Relaxed structures from a DFT study of these cases:
- an O vacancy with added H near the interface of La-doped HfO2/SiO2 on Si(001)
- an O vacancy near the interface of La-doped HfO2/SiO2 on Si(001)

They can include metastable forms and reference structures, such as a clean host or a free molecule. Learned potentials proposed many of the starting structures, and made any amorphous part.

A periodic cell (H5Hf29La4O128Si122, net moment 1 μB), relaxed in r2SCAN:
288
Lattice="10.8885 0 0 0 10.8885 0 -0.2157 0.2866 38.3443" pbc="T T T"
Si 7.359 1.504 0.144
Si 6.436 6.615 0.348
Si 3.567 9.481 0.332
Si 9.25 3.977 0.469
Si 4.309 4.367 0.52
Si 1.647 7.032 0.459
Si 9.972 10.05 0.525
Si 0.705 0.969 0.638
Si 5.53 2.632 1.496
Si 5.325 8.329 1.546
Si 8.018 5.512 1.715
Si -0.003 8.214 1.669
Si 2.509 0.039 1.807
Si 8.252 0.097 1.795
Si 10.758 2.795 1.825
Si 2.774 5.535 1.85
Si 4.045 1.426 2.952
Si 6.724 4.061 3.045
Si 9.447 6.883 3.002
Si 6.734 9.609 2.974
Si 1.317 4.158 3.087
Si 4.079 6.985 3.119
Si 1.256 9.536 3.192
Si 9.439 1.495 3.251
Si 5.368 0.068 4.362
Si 2.699 2.776 4.389
Si 5.398 5.504 4.393
Si 10.807 5.53 4.397
Si 8.086 8.24 4.366
Si 10.809 0.063 4.503
Si 8.046 2.824 4.531
Si 2.667 8.233 4.51
Si 1.332 1.427 5.8
Si 6.682 1.416 5.808
Si 4.012 4.165 5.763
Si 9.462 4.191 5.807
Si 1.274 6.859 5.807
Si 6.767 6.859 5.765
Si 4.037 9.623 5.799
Si 9.42 9.583 5.791
Si 8.07 0.054 7.137
Si 5.341 2.804 7.147
Si 10.825 2.801 7.127
Si 2.642 5.494 7.137
Si 5.39 8.226 7.119
Si 10.803 8.242 7.143
Si 2.675 0.073 7.171
Si 8.112 5.536 7.17
Si 9.442 1.427 8.477
Si 3.999 1.451 8.534
Si 1.286 4.147 8.506
Si 6.728 4.154 8.502
Si 4.011 6.869 8.48
Si 9.464 6.899 8.528
Si 1.29 9.592 8.514
Si 6.73 9.588 8.505
Si 5.39 0.087 9.848
Si 10.828 0.106 9.843
Si 8.057 2.754 9.848
Si -0.053 5.528 9.848
Si 2.611 2.784 9.875
Si 5.367 5.521 9.852
Si 2.651 8.205 9.856
Si 8.088 8.247 9.864
Si 9.456 4.128 11.13
Si 3.991 4.14 11.194
Si 6.731 6.881 11.22
Si 4.025 9.608 11.167
Si 9.445 9.65 11.178
Si 1.265 1.45 11.276
Si 6.693 1.43 11.288
Si 1.311 6.841 11.258
Si 8.092 5.431 12.475
Si 5.376 8.284 12.541
Si 10.815 8.289 12.488
Si 2.696 10.956 12.543
Si 5.253 2.784 12.624
Si 10.758 2.847 12.588
Si 2.663 5.424 12.619
Si 8.118 10.978 12.602
Si 9.475 6.832 13.735
Si 6.689 4.151 13.89
Si 4.04 6.879 13.866
Si 1.302 9.632 13.863
Si 9.413 1.511 13.993
Si 6.748 9.617 13.954
Si 3.887 1.427 14.084
Si 1.283 4.062 14.057
Si 0.307 0.47 15.08
Si 0.216 5.859 15.107
Si 7.914 7.905 15.067
Si 2.468 8.04 15.126
Si 5.629 5.784 15.187
Si 5.598 0.316 15.274
Si 7.751 2.615 15.3
Si 1.967 2.174 15.393
O 1.331 6.959 15.613
O 6.793 6.866 15.684
O 6.679 1.454 15.786
H 5.031 5.209 16.423
O 8.851 8.368 16.351
H -0.089 10.87 16.423
O 10.421 5.445 16.546
O 3.164 8.566 16.53
O 8.201 3.412 16.68
O 5.004 10.517 16.655
O 2.007 2.347 17.094
Si 3.767 9.79 17.368
O 2.59 10.803 17.755
Si 8.887 8.316 17.934
Si 10.489 5.635 18.117
Si 8.128 3.963 18.18
Si 1.877 1.256 18.298
O 7.228 5.304 18.39
O 9.404 9.744 18.447
O 7.422 7.988 18.539
O 9.863 7.113 18.573
O 0.331 0.852 18.678
O 9.601 4.419 18.719
O 1.083 5.6 18.767
O 4.315 9.201 18.806
O 7.498 2.81 19.114
O 5.182 6.699 19.088
Si 6.803 6.634 19.194
Si 10.245 10.7 19.435
O 2.552 1.7 19.718
Si 4.256 7.852 19.721
O 5.693 0.972 19.894
O 2.782 7.229 19.99
Si 2.021 5.794 20.057
O 3.15 4.645 20.152
Si 6.514 2.293 20.266
O 0.243 9.584 20.285
O 9.268 0.564 20.451
O 5.54 3.58 20.653
O 7.261 6.677 20.762
O 2.801 9.907 20.863
O 5.05 8.457 21.031
Hf 4.686 10.575 21.021
O 0.555 3.155 21.246
Si 4.229 4.306 21.307
O 1.04 5.727 21.381
La 9.927 7.474 21.4
Si 1.349 9.818 21.489
Hf 2.08 1.986 21.622
O 7.37 2.123 21.645
O 9.484 5.072 21.625
O 8.389 9.159 21.694
Si 0.053 4.481 21.977
O 4.87 5.597 22.038
Hf 8.237 0.286 22.105
O 0.999 0.35 22.226
O 3.859 0.917 22.311
Hf 6.698 8.274 22.336
O 3.464 3.398 22.409
La 7.305 4.638 22.369
O 6.214 10.382 22.399
O 1.05 8.591 22.455
O 7.574 6.737 23.275
O 9.49 0.579 23.536
O 0.091 4.214 23.557
O 2.591 6.788 23.714
O 10.142 7.43 23.726
O 5.186 8.16 23.835
Hf 4.44 6.365 23.91
O 1.886 1.974 23.952
Hf 3.901 1.693 24.177
O 5.871 2.043 24.234
O 5.969 4.809 24.398
Hf 1.092 7.891 24.44
O 7.503 9.094 24.38
Hf 0.347 0.8 24.451
Hf 8.588 7.433 24.972
O 1.209 9.963 25.004
O 3.966 10.778 25.016
Hf 5.821 9.851 25.169
Hf -0.134 4.31 25.514
O 9.002 5.421 25.526
O 0.743 6.11 25.495
O 10.365 2.162 25.718
Hf 6.026 3.358 25.694
O 4.186 6.061 25.874
O 4.144 2.662 26.147
O 2.236 7.997 26.273
O 9.725 8.444 26.282
O 7.78 3.143 26.58
O 4.881 8.79 26.589
Hf 2.732 9.917 26.596
O 6.595 11.059 26.551
O 7.278 7.065 26.672
O 1.579 4.053 26.786
Hf 2.32 5.999 26.779
O 1.787 0.834 27.01
Hf 5.353 6.988 27.335
O 6.072 4.872 27.438
Hf 9.25 1.995 27.494
O 9.956 4.129 27.535
Hf 8.239 5.311 27.479
O 9.74 10.923 27.752
Hf 3.226 1.978 27.878
O 4.094 10.902 27.954
Hf 9.099 8.752 28.104
H 5.545 4.553 28.189
O 3.794 5.974 28.31
O 1.1 6.191 28.399
Hf 6.174 0.323 28.48
O 1.829 9.509 28.5
O 9.172 6.728 28.609
O -0.081 2.18 28.818
Hf 0.732 4.11 28.798
O 7.398 9.526 28.894
O 7.673 1.707 28.962
O 5.109 2.12 29.023
Hf 0.47 11.08 29.08
O 2.565 3.404 29.171
O 5.827 7.185 29.295
O 8.034 4.58 29.394
O 10.459 9.168 29.497
O 2.371 0.934 29.655
Hf 1.269 7.72 29.78
O 3.342 8.013 29.902
Hf 3.323 10.032 30.043
O 5.333 10.213 30.146
Hf 6.798 3.195 30.183
Hf 4.192 6.142 30.268
O 5.21 4.403 30.4
O -0.025 4.635 30.647
Hf 6.508 8.603 30.634
O 2.189 5.818 30.804
Hf 9.11 5.88 30.774
O 8.193 7.66 30.822
O -0.156 7.128 30.983
O 0.021 0.531 31.105
La 3.637 2.33 31.196
O 1.568 9.195 31.273
O 6.127 1.97 31.69
O 1.238 2.926 31.773
O 7.92 4.216 31.818
Si 1.389 4.694 31.791
O 5.226 7.373 31.77
O 3.428 10.864 31.918
La 9.853 8.955 32.017
Si 0.118 1.765 32.155
O 9.483 2.269 32.259
O 7.295 9.568 32.446
O 3.057 4.365 32.467
O 9.286 6.488 32.881
Si 8.554 3.338 33.042
O 0.741 5.282 33.136
Hf 2.372 9.665 33.142
Si 6.069 1.942 33.321
Si 4.726 7.4 33.34
O 3.194 7.889 33.364
O 4.848 3.013 33.631
O 0.591 1.292 33.651
O 5.828 0.432 33.833
Si 4.019 4.446 33.786
O 4.889 5.828 33.778
O 7.433 2.552 33.903
Si 10.198 5.59 33.852
O 0.366 9.701 33.89
Si 6.555 9.84 33.885
O 9.438 4.17 34.076
O 5.587 8.538 34.109
O 3.124 10.649 34.672
Si 0.096 11.079 34.777
O 3.204 4.444 35.136
O 9.472 0.543 35.223
O 7.494 9.868 35.204
O 10.509 6.182 35.308
O 2.771 2.036 36.008
Si 2.661 0.418 36.059
O 1.04 11.007 36.079
Si 8.308 10.829 36.242
Si 2.499 3.594 36.316
O 0.952 4.08 36.327
Si 0.094 5.428 36.672
O 7.296 0.983 36.998
O 3.503 10.666 37.285
O 9.121 9.981 37.354
O 9.686 5.002 37.508
O 0.961 6.516 37.462
H 6.858 7.43 37.456
H 0.862 1.797 37.664
O 3.198 3.977 37.687
O 8.038 3.121 38.184
O 5.109 5.767 38.199
O 2.42 8.494 38.222

A periodic cell (H5Hf29La4O128Si122, charge -1), relaxed in r2SCAN:
288
Lattice="10.8885 0 0 0 10.8885 0 -0.2157 0.2866 38.3443" pbc="T T T"
Si 7.301 1.5 0.167
Si 3.509 9.475 0.242
Si 6.376 6.579 0.3
Si 9.212 3.974 0.447
Si 4.238 4.328 0.513
Si 1.605 6.999 0.467
Si 9.895 10.032 0.494
Si 0.642 0.952 0.588
Si 5.492 2.622 1.5
Si 5.285 8.324 1.484
Si 10.841 8.207 1.648
Si 2.468 0.034 1.743
Si 7.973 5.505 1.691
Si 8.218 0.094 1.807
Si 10.727 2.782 1.796
Si 2.747 5.522 1.866
Si 4.003 1.401 2.926
Si 6.699 9.582 2.943
Si 6.698 4.051 3.032
Si 9.411 6.868 2.978
Si 1.288 4.133 3.073
Si 4.068 6.983 3.093
Si 9.425 1.486 3.24
Si 1.235 9.53 3.15
Si 5.338 0.045 4.336
Si 8.059 8.225 4.348
Si 2.674 2.755 4.375
Si 5.381 5.5 4.38
Si 10.779 5.512 4.377
Si 10.8 0.052 4.487
Si 8.029 2.814 4.517
Si 2.647 8.228 4.48
Si 3.997 4.149 5.74
Si 1.321 1.407 5.79
Si 6.666 1.393 5.779
Si 9.448 4.172 5.796
Si 1.261 6.843 5.775
Si 6.754 6.842 5.755
Si 4.02 9.603 5.781
Si 9.408 9.566 5.766
Si 5.334 2.787 7.128
Si 10.816 2.783 7.12
Si 2.631 5.48 7.118
Si 5.378 8.21 7.11
Si 10.796 8.225 7.123
Si 8.062 10.926 7.119
Si 2.671 0.054 7.162
Si 8.105 5.519 7.162
Si 4.001 1.432 8.518
Si 9.439 1.403 8.467
Si 1.284 4.131 8.492
Si 6.727 4.129 8.489
Si 4.009 6.844 8.47
Si 9.466 6.879 8.513
Si 1.29 9.568 8.498
Si 6.727 9.571 8.489
Si 10.83 0.078 9.838
Si 8.064 2.736 9.848
Si -0.054 5.508 9.846
Si 5.37 5.494 9.849
Si 5.395 10.961 9.843
Si 2.619 2.77 9.864
Si 2.655 8.186 9.854
Si 8.093 8.231 9.855
Si 9.466 4.105 11.137
Si 4.005 4.111 11.194
Si 6.748 6.854 11.209
Si 4.039 9.586 11.16
Si 9.457 9.619 11.178
Si 1.278 1.428 11.259
Si 6.706 1.409 11.287
Si 1.318 6.816 11.254
Si 8.105 5.409 12.496
Si 5.405 8.265 12.539
Si 10.815 8.252 12.504
Si 2.712 10.935 12.539
Si 5.268 2.76 12.641
Si 10.778 2.824 12.597
Si 2.68 5.397 12.62
Si 8.144 10.959 12.607
Si 9.498 6.784 13.773
Si 4.066 6.856 13.848
Si 1.304 9.62 13.845
Si 6.703 4.128 13.911
Si 9.438 1.49 14.007
Si 6.79 9.588 13.953
Si 3.919 1.381 14.095
Si 1.315 4.027 14.066
Si 0.323 0.438 15.101
Si 7.955 7.884 15.107
Si 2.503 8.043 15.094
Si 0.261 5.815 15.153
Si 5.637 5.769 15.207
Si 5.644 0.273 15.29
Si 7.788 2.611 15.339
Si 2.006 2.133 15.427
O 1.374 6.949 15.537
O 6.8 6.856 15.658
O 6.714 1.432 15.757
H 5.027 5.206 16.438
O 8.906 8.331 16.357
H -0.082 10.818 16.427
O 3.208 8.573 16.457
O 10.581 5.393 16.609
O 5.093 10.439 16.64
O 8.241 3.413 16.686
O 2.079 2.305 17.083
Si 3.85 9.723 17.386
O 2.712 10.789 17.718
Si 8.937 8.286 17.965
Si 8.188 3.937 18.227
Si 10.582 5.598 18.199
Si 1.973 1.213 18.33
O 7.292 5.276 18.398
O 9.442 9.732 18.425
O 7.457 7.933 18.492
O 0.419 0.785 18.599
O 9.926 7.08 18.553
O 9.677 4.366 18.714
O 4.42 9.035 18.723
O 1.144 5.557 18.905
O 7.597 2.744 19.109
O 5.249 6.631 19.178
Si 6.87 6.6 19.248
Si 10.372 10.626 19.427
O 2.65 1.684 19.705
Si 4.324 7.811 19.81
O 5.784 0.983 19.889
O 2.866 7.146 20.079
O 0.424 9.453 20.095
Si 2.11 5.713 20.209
Si 6.666 2.245 20.331
O 3.265 4.584 20.261
O 9.467 0.499 20.49
O 5.712 3.538 20.728
O 3.012 9.758 20.723
O 7.403 6.693 20.765
O 5.188 8.434 21.056
Hf 4.846 10.576 21.059
O 0.641 3.095 21.281
Si 1.531 9.712 21.311
Si 4.39 4.242 21.39
O 9.538 4.998 21.546
O 1.125 5.621 21.521
La 10.021 7.386 21.451
Hf 2.17 1.93 21.672
O 7.572 2.047 21.665
O 8.602 9.143 21.69
O 1.164 0.261 21.936
Si 0.056 4.375 22.026
O 5.05 5.53 22.104
Hf 8.503 0.239 22.207
O 3.957 0.833 22.34
Hf 6.878 8.298 22.339
O 1.186 8.514 22.298
O 6.444 10.39 22.265
O 3.633 3.326 22.48
La 7.444 4.544 22.621
O 7.835 6.775 23.233
O 9.797 0.575 23.625
O -0.122 4.068 23.591
O 2.844 6.902 23.561
O 10.307 7.522 23.742
O 1.981 1.905 23.87
O 5.444 8.115 23.92
Hf 4.629 6.339 23.952
Hf 4.093 1.72 24.209
O 5.947 2.338 24.207
Hf 1.307 7.878 24.308
O 7.661 9.223 24.273
O 6.168 4.95 24.525
Hf 0.562 0.864 24.75
O 1.496 9.927 24.841
Hf 8.744 7.589 24.97
O 4.366 10.798 25.079
O 0.977 5.987 25.227
Hf 5.975 9.595 25.388
Hf -0.142 4.355 25.58
O 9.139 5.646 25.611
O 10.454 2.259 25.859
Hf 6.07 3.467 25.911
O 4.159 5.971 25.855
O 4.078 2.792 26.064
O 2.156 7.965 26.268
O 9.786 8.632 26.302
O 7.967 3.307 26.447
Hf 2.817 9.866 26.515
O 1.936 0.905 26.601
O 7.276 7.387 26.612
O 4.682 8.638 26.593
Hf 2.32 5.984 26.747
H 6.08 1.554 26.895
O 1.529 4.087 26.854
O 7.057 10.161 26.999
O 6.249 5.004 27.378
Hf 5.366 6.854 27.362
Hf 8.254 5.483 27.478
Hf 9.247 2.195 27.586
O 9.979 4.28 27.649
O 9.686 0.213 27.752
Hf 3.258 1.982 27.764
Hf 8.773 9.069 27.929
O 4.082 10.911 27.922
O 3.744 5.962 28.295
O 1.012 6.255 28.332
O 1.68 9.658 28.341
Hf 6.211 0.418 28.557
O 8.971 6.975 28.644
O -0.067 2.272 28.903
Hf 0.8 4.211 28.915
O 7.631 1.881 28.975
O 5.031 2.158 29.14
O 2.588 3.346 29.08
Hf 0.322 0.262 29.199
O 5.679 7.345 29.297
O 7.999 4.674 29.393
O 10.24 9.288 29.391
Hf 0.969 7.912 29.495
O 7.544 9.845 29.477
O 2.257 0.948 29.555
O 3.013 8.007 29.848
Hf 3.202 10.06 29.919
O 5.182 10.258 30.103
Hf 6.653 3.368 30.152
Hf 4.031 6.214 30.228
O 5.061 4.513 30.545
O 2.113 5.424 30.638
O 10.703 4.645 30.743
Hf 9.014 5.952 30.718
Hf 6.384 8.702 30.706
O 10.65 7.209 30.858
O 7.946 7.582 31.017
La 3.556 2.405 31.124
O 1.349 9.387 31.092
O 10.684 0.599 31.183
O 6.067 2.084 31.7
O 1.13 2.902 31.781
O 7.778 4.378 31.84
Si 1.253 4.639 31.826
O 4.965 7.486 31.764
O 3.305 10.886 31.83
La 9.637 9.034 31.873
Si -0.051 1.84 32.202
O 9.362 2.441 32.309
O 7.127 9.64 32.534
O 2.879 4.344 32.619
O 9.316 6.715 32.928
Hf 2.158 9.729 32.969
Si 8.416 3.512 33.057
O 0.655 5.307 33.164
Si 5.991 2.055 33.321
Si 4.479 7.5 33.321
O 2.93 7.953 33.314
O 0.399 1.376 33.715
O 4.788 3.117 33.684
Si 3.913 4.509 33.835
O 4.685 5.951 33.817
O 0.176 9.758 33.813
O 5.721 0.557 33.886
O 7.343 2.674 33.938
Si 10.136 5.728 33.853
Si 6.343 9.917 33.922
O 9.27 4.369 34.108
O 5.306 8.661 34.117
O 2.938 10.68 34.556
Si -0.065 11.083 34.749
O 9.314 0.508 35.265
O 3.224 4.478 35.279
O 10.508 6.243 35.344
O 7.249 9.872 35.289
Si 2.52 0.394 35.96
O 2.669 2.01 36.022
O 0.898 10.988 36.057
Si 2.437 3.568 36.332
O 0.887 4.051 36.333
Si 8.151 10.8 36.252
Si 0.05 5.411 36.647
O 7.182 0.975 37.06
O 3.385 10.613 37.185
H 6.801 7.367 37.403
O 8.966 9.948 37.383
O 9.63 4.996 37.494
O 0.931 6.432 37.523
H 0.777 1.79 37.618
O 3.069 3.883 37.777
O 7.985 3.113 38.216
O 5.041 5.726 38.192
O 2.378 8.452 38.232

A periodic cell (H5Hf29La4O128Si122, charge -1), relaxed in r2SCAN:
288
Lattice="10.8885 0 0 0 10.8885 0 -0.2157 0.2866 38.3443" pbc="T T T"
Si 7.332 1.47 0.151
Si 6.391 6.563 0.316
Si 3.544 9.455 0.28
Si 9.245 3.938 0.466
Si 4.264 4.308 0.541
Si 1.636 6.982 0.483
Si 9.917 10.008 0.492
Si 0.66 0.935 0.591
Si 5.524 2.603 1.513
Si 5.307 8.304 1.517
Si 7.999 5.487 1.691
Si 10.863 8.192 1.656
Si 2.486 0.025 1.756
Si 8.238 0.072 1.807
Si 10.746 2.753 1.825
Si 2.767 5.505 1.889
Si 4.018 1.399 2.939
Si 6.72 4.044 3.042
Si 9.424 6.861 2.986
Si 6.715 9.578 2.961
Si 1.298 4.125 3.092
Si 4.08 6.973 3.118
Si 1.246 9.525 3.162
Si 9.431 1.467 3.256
Si 5.35 0.045 4.351
Si 2.689 2.753 4.393
Si 5.398 5.493 4.396
Si 10.789 5.511 4.391
Si 8.074 8.221 4.362
Si 10.81 0.043 4.505
Si 8.044 2.809 4.532
Si 2.657 8.228 4.497
Si 1.328 1.41 5.805
Si 6.672 1.398 5.796
Si 4.007 4.152 5.758
Si 9.456 4.176 5.811
Si 1.266 6.847 5.791
Si 6.764 6.845 5.771
Si 4.027 9.609 5.798
Si 9.414 9.565 5.786
Si 5.341 2.793 7.147
Si 10.824 2.793 7.135
Si 2.639 5.488 7.134
Si 5.386 8.218 7.125
Si 10.803 8.23 7.144
Si 8.068 10.934 7.135
Si 2.677 0.062 7.18
Si 8.113 5.526 7.18
Si 4.002 1.446 8.538
Si 9.44 1.421 8.481
Si 1.287 4.145 8.509
Si 6.728 4.144 8.507
Si 4.01 6.861 8.485
Si 9.468 6.891 8.534
Si 1.29 9.583 8.517
Si 6.728 9.586 8.507
Si 5.396 0.089 9.864
Si 10.83 0.1 9.853
Si 2.62 2.789 9.885
Si 8.065 2.756 9.866
Si -0.049 5.525 9.867
Si 5.368 5.514 9.865
Si 2.657 8.206 9.873
Si 8.094 8.249 9.873
Si 3.997 4.141 11.215
Si 9.464 4.128 11.157
Si 6.739 6.878 11.226
Si 4.033 9.612 11.183
Si 9.45 9.65 11.192
Si 6.701 1.435 11.306
Si 1.272 1.451 11.278
Si 1.318 6.843 11.275
Si 8.101 5.44 12.508
Si -0.07 8.294 12.514
Si 8.136 0.098 12.628
Si 10.773 2.848 12.619
Si 2.676 5.429 12.65
Si 5.394 8.29 12.56
Si 2.706 10.966 12.565
Si 5.262 2.793 12.658
Si 9.485 6.84 13.77
Si 6.698 4.162 13.924
Si 4.059 6.891 13.885
Si 1.3 9.655 13.877
Si 9.432 1.515 14.03
Si 6.766 9.626 13.972
Si 3.9 1.431 14.116
Si 1.298 4.065 14.091
Si 0.319 0.476 15.136
Si 0.232 5.864 15.147
Si 7.949 7.938 15.119
Si 2.49 8.075 15.135
Si 5.644 5.805 15.229
Si 5.614 0.316 15.308
Si 7.774 2.638 15.35
Si 1.989 2.187 15.471
O 1.359 6.976 15.565
O 6.81 6.893 15.674
O 6.699 1.462 15.772
O 8.895 8.427 16.359
H 5.04 5.238 16.46
O 3.176 8.613 16.509
H -0.092 10.85 16.458
O 10.475 5.467 16.578
O 8.221 3.446 16.693
O 5.034 10.502 16.658
O 2.056 2.385 17.127
Si 3.782 9.807 17.409
O 2.622 10.86 17.706
Si 8.919 8.378 17.969
Si 8.146 4.002 18.22
Si 10.524 5.676 18.166
O 7.246 5.347 18.348
Si 1.924 1.286 18.371
O 9.895 7.16 18.549
O 7.434 8.019 18.476
O 9.445 9.805 18.457
O 0.357 0.901 18.627
O 9.63 4.449 18.71
O 1.111 5.645 18.806
O 4.322 9.194 18.797
O 7.551 2.827 19.12
O 5.209 6.751 19.086
Si 6.829 6.676 19.196
Si 10.313 10.751 19.471
O 2.616 1.686 19.764
Si 4.285 7.884 19.788
O 5.708 1.054 19.853
O 2.808 7.255 20.025
O 3.245 4.695 20.081
Si 2.074 5.803 20.106
O 0.375 9.65 20.227
Si 6.584 2.311 20.312
O 9.374 0.621 20.502
O 5.645 3.631 20.677
O 7.341 6.721 20.72
O 2.912 9.897 20.906
O 5.119 8.504 21.043
Hf 4.77 10.661 21.056
O 0.651 3.14 21.24
Si 4.314 4.385 21.273
O 1.106 5.685 21.427
La 9.979 7.453 21.439
O 9.529 5.047 21.521
Si 1.435 9.848 21.49
O 8.519 9.195 21.603
Hf 2.203 2.036 21.749
O 7.455 2.104 21.666
Si 0.06 4.432 21.964
O 4.938 5.709 21.953
Hf 8.391 0.276 22.204
O 1.136 0.369 22.245
Hf 6.81 8.346 22.314
O 6.357 10.434 22.251
O 4.012 1.006 22.367
O 3.522 3.53 22.374
O 1.047 8.607 22.4
La 7.367 4.63 22.473
O 7.785 6.814 23.189
O -0.063 4.116 23.537
O 9.708 0.591 23.592
O 2.717 6.985 23.601
O 10.233 7.417 23.711
Hf 4.514 6.385 23.869
O 5.422 8.11 23.91
O 2.059 2.017 23.952
O 7.672 9.289 24.159
Hf 4.121 1.642 24.343
O 5.997 4.924 24.29
O 5.939 2.325 24.364
Hf 1.169 7.893 24.401
Hf 0.56 0.845 24.577
Hf 8.674 7.582 24.928
O 1.435 9.929 24.882
O 4.287 10.715 25.086
O 0.943 5.972 25.287
Hf 6.074 9.618 25.424
Hf -0.137 4.317 25.515
O 9.132 5.636 25.612
O 10.416 2.194 25.754
O 4.147 5.948 25.816
Hf 6.003 3.691 25.904
O 9.901 8.594 26.13
O 4.202 2.687 26.244
O 2.131 7.932 26.326
O 7.826 3.212 26.482
O 7.212 8.155 26.545
Hf 2.797 9.845 26.528
O 1.93 0.884 26.641
O 4.644 8.709 26.622
O 6.592 5.577 26.749
O 6.709 10.965 26.743
O 1.536 4.019 26.826
Hf 2.322 5.936 26.763
Hf 5.34 6.977 27.313
Hf 9.196 2.037 27.455
Hf 8.391 5.364 27.544
O 9.974 4.101 27.57
O 9.7 10.971 27.688
Hf 3.192 1.928 27.841
Hf 8.916 8.961 27.826
O 4.029 10.85 27.991
H 5.971 3.764 28.135
O 3.836 5.897 28.243
O 9.097 6.995 28.347
O 1.058 6.133 28.404
O 1.657 9.591 28.394
Hf 6.139 0.325 28.622
O -0.145 2.156 28.845
O 7.601 1.779 28.933
Hf 0.741 4.076 28.87
O 7.433 9.654 29.144
O 4.936 1.959 29.215
O 2.542 3.328 29.154
Hf 0.308 11.071 29.186
O 5.76 7.208 29.265
O 10.25 9.2 29.438
O 8.001 4.719 29.461
O 2.21 0.886 29.612
Hf 1.007 7.809 29.567
O 3.073 7.952 29.791
Hf 3.203 9.996 29.942
Hf 6.573 3.317 29.964
Hf 4.063 6.132 30.2
O 5.197 10.099 30.165
O 5.013 4.419 30.615
Hf 6.454 8.56 30.618
O -0.113 4.577 30.703
O 2.196 5.515 30.825
Hf 9.041 5.795 30.948
O 10.667 7.099 30.921
O 8.082 7.51 30.869
O 10.703 0.503 31.196
La 3.564 2.319 31.195
O 1.396 9.229 31.172
O 6.09 1.998 31.617
O 5.047 7.392 31.716
O 1.144 2.832 31.757
O 7.847 4.326 31.942
Si 1.303 4.577 31.86
La 9.727 8.944 31.912
O 3.309 10.816 31.857
Si -0.001 1.75 32.209
O 9.428 2.369 32.364
O 7.242 9.517 32.466
O 2.838 4.197 32.727
O 9.265 6.573 32.992
Hf 2.228 9.637 33.024
Si 8.449 3.4 33.121
Si 6.03 1.937 33.229
O 0.597 5.187 33.176
Si 4.578 7.395 33.28
O 3.04 7.874 33.332
O 4.827 2.997 33.629
O 0.492 1.277 33.708
O 4.758 5.834 33.745
O 5.761 0.424 33.765
Si 3.978 4.4 33.836
Si 6.44 9.818 33.849
O 7.361 2.517 33.927
Si 10.115 5.602 33.927
O 0.243 9.668 33.87
O 5.444 8.533 34.069
O 9.264 4.245 34.227
O 3.013 10.604 34.603
Si 0.009 11.018 34.773
O 7.331 9.847 35.231
O 9.391 0.478 35.276
O 3.397 4.403 35.331
O 10.524 6.191 35.373
Si 2.587 0.349 35.991
O 2.73 1.967 36.041
O 0.965 10.946 36.087
Si 8.2 10.771 36.231
Si 2.524 3.529 36.348
O 0.983 4.045 36.299
Si 0.118 5.371 36.669
O 7.226 0.945 37.041
O 3.45 10.59 37.227
H 6.802 7.361 37.415
O 8.991 9.916 37.381
O 9.718 4.929 37.527
O 0.984 6.418 37.526
H 0.783 1.789 37.623
O 3.09 3.845 37.82
O 8.013 3.088 38.216
O 5.052 5.713 38.212
O 2.407 8.44 38.257
